Relaxed structures from a DFT study of Be on In's site at the I2 stacking fault on (0001) in InN (P63mc)

They can include metastable forms and reference structures, such as a clean host or a free molecule. Learned potentials proposed many of the starting structures, and made any amorphous part.

A guest at one site (BeIn95N96, charge -1), relaxed in r2SCAN:
192
Lattice="10.6427 -6.1446 0 0 12.2892 0 -1.7738 -1.0241 22.9259" pbc="T T T"
Be 0.001 0.001 0.014
N 0 0.001 1.87
N 8.875 -3.076 2.149
N 3.54 -0.002 2.149
N 1.768 3.068 2.149
N 8.87 3.081 2.15
N 7.103 6.142 2.15
N 1.773 9.225 2.149
N 5.326 -3.074 2.153
N 7.095 0.001 2.15
N 5.317 3.071 2.153
N 0 6.15 2.153
N 3.548 6.145 2.15
In 8.931 -5.156 2.751
In 7.106 -2.055 2.827
In 3.549 -2.048 2.83
In 1.712 0.989 2.751
In 5.31 1.018 2.827
In 8.869 1.038 2.827
In 0 4.099 2.83
In 3.536 4.09 2.827
In 7.094 4.096 2.83
In 1.773 7.182 2.827
In 5.333 7.163 2.827
In 0 10.313 2.752
N 8.884 -5.128 4.954
N 3.549 -2.048 5.004
N 7.097 -2.048 5.003
N 1.759 1.016 4.953
N 5.319 1.023 5.003
N 8.869 1.027 5.003
N 0 4.099 5.004
N 3.545 4.096 5.003
N 7.093 4.096 5.004
N 1.774 7.171 5.003
N 5.323 7.168 5.003
N 0 10.259 4.954
In 5.322 -3.072 5.691
In 8.871 -3.086 5.671
In 0 0.001 5.689
In 3.533 0.006 5.671
In 7.095 0.001 5.69
In 1.771 3.058 5.671
In 5.32 3.073 5.69
In 8.881 3.082 5.67
In 0 6.146 5.691
In 3.548 6.145 5.69
In 7.109 6.151 5.67
In 1.762 9.227 5.671
N 5.322 -3.071 7.865
N 8.869 -3.075 7.852
N 0 0.001 7.863
N 3.542 0.003 7.852
N 7.094 0.002 7.865
N 1.773 3.068 7.852
N 5.32 3.073 7.865
N 8.873 3.075 7.851
N 0 6.146 7.865
N 3.548 6.145 7.865
N 7.099 6.148 7.851
N 1.77 9.22 7.852
In 7.098 4.099 8.548
In 8.869 -5.119 8.559
In 3.545 -2.046 8.552
In 7.098 -2.048 8.557
In 1.774 1.025 8.562
In 5.317 1.023 8.557
In 8.869 1.029 8.557
In -0.001 4.095 8.552
In 3.543 4.094 8.557
In 1.774 7.173 8.557
In 5.324 7.168 8.557
In 0 10.242 8.559
N 8.869 -5.118 10.737
N 3.548 -2.048 10.734
N 7.097 -2.045 10.737
N 1.773 1.025 10.741
N 5.317 1.024 10.737
N 8.869 1.027 10.737
N -0.001 4.099 10.734
N 3.544 4.095 10.737
N 7.094 4.097 10.73
N 1.776 7.171 10.737
N 5.322 7.169 10.737
N 0.001 10.242 10.737
In 7.095 -4.093 11.445
In 1.775 -1.025 11.445
In 5.321 -1.024 11.447
In 8.869 -1.021 11.449
In 7.092 2.05 11.441
In -0.001 2.052 11.445
In 1.772 5.122 11.447
In 5.32 5.119 11.441
In 8.868 5.121 11.44
In 0.001 8.193 11.445
In 3.549 8.194 11.449
In 3.546 2.049 11.452
N 7.096 -4.092 13.62
N 1.775 -1.026 13.62
N 5.321 -1.023 13.625
N 8.869 -1.022 13.627
N 3.547 2.049 13.63
N 7.091 2.049 13.617
N -0.002 2.053 13.62
N 1.773 5.122 13.625
N 5.319 5.119 13.617
N 8.868 5.122 13.614
N 0.002 8.193 13.62
N 3.548 8.194 13.627
In 5.324 -3.072 14.336
In 8.868 -3.072 14.338
In 0.001 0.002 14.321
In 3.545 -0.001 14.337
In 7.094 0.004 14.335
In 1.77 3.073 14.337
In 5.323 3.075 14.338
In 8.868 3.072 14.32
In 0 6.149 14.337
In 3.549 6.143 14.335
In 7.093 6.146 14.32
In 1.772 9.219 14.338
N 5.327 -3.073 16.506
N 8.868 -3.076 16.508
N 0 0.002 16.481
N 3.542 -0.003 16.506
N 7.093 0.008 16.504
N 1.767 3.072 16.506
N 5.326 3.076 16.508
N 8.868 3.073 16.481
N 3.552 6.142 16.504
N 7.094 6.146 16.481
N 0.001 6.152 16.506
N 1.769 9.221 16.508
In 7.097 -4.11 17.219
In 1.76 -1.017 17.219
In 5.321 -1.023 17.208
In 8.868 -1.023 17.202
In -0.002 2.035 17.219
In 3.548 2.05 17.202
In 7.107 2.058 17.219
In 1.774 5.122 17.208
In 5.335 5.128 17.219
In 8.868 5.122 17.183
In -0.012 8.203 17.219
In 3.547 8.194 17.202
N 8.869 5.122 19.319
N 7.101 -4.125 19.385
N 1.745 -1.013 19.386
N 5.321 -1.023 19.377
N 8.869 -1.02 19.367
N -0.006 2.019 19.386
N 3.545 2.048 19.367
N 7.119 2.069 19.386
N 1.774 5.122 19.377
N 5.35 5.132 19.385
N -0.023 8.214 19.385
N 3.55 8.192 19.367
In 5.334 -3.082 20.071
In 8.869 -3.072 20.064
In 3.533 -0.004 20.071
In 7.098 0.017 20.072
In 1.762 3.063 20.071
In 5.322 3.074 20.064
In 3.563 6.14 20.072
In -0.003 6.161 20.071
In 1.773 9.218 20.064
In -0.054 -0.03 20.154
In 8.869 3.136 20.154
In 7.149 6.114 20.154
N 5.36 -3.098 22.237
N 8.869 -3.06 22.223
N 3.505 -0.02 22.237
N 7.099 0.048 22.237
N 1.735 3.046 22.237
N 5.312 3.067 22.224
N 3.59 6.125 22.237
N -0.003 6.192 22.237
N 1.784 9.212 22.223
N -0.23 -0.132 22.319
N 8.869 3.339 22.319
N 7.325 6.013 22.319
In 7.146 -4.184 22.905
In 3.556 -4.1 22.911
In 1.672 -1.023 22.905
In 5.321 -1.023 22.906
In -0.051 1.961 22.905
In 3.539 2.044 22.911
In 7.147 2.138 22.905
In -1.774 5.131 22.911
In 1.774 5.121 22.906
In 5.424 5.121 22.905
In -0.051 8.282 22.905
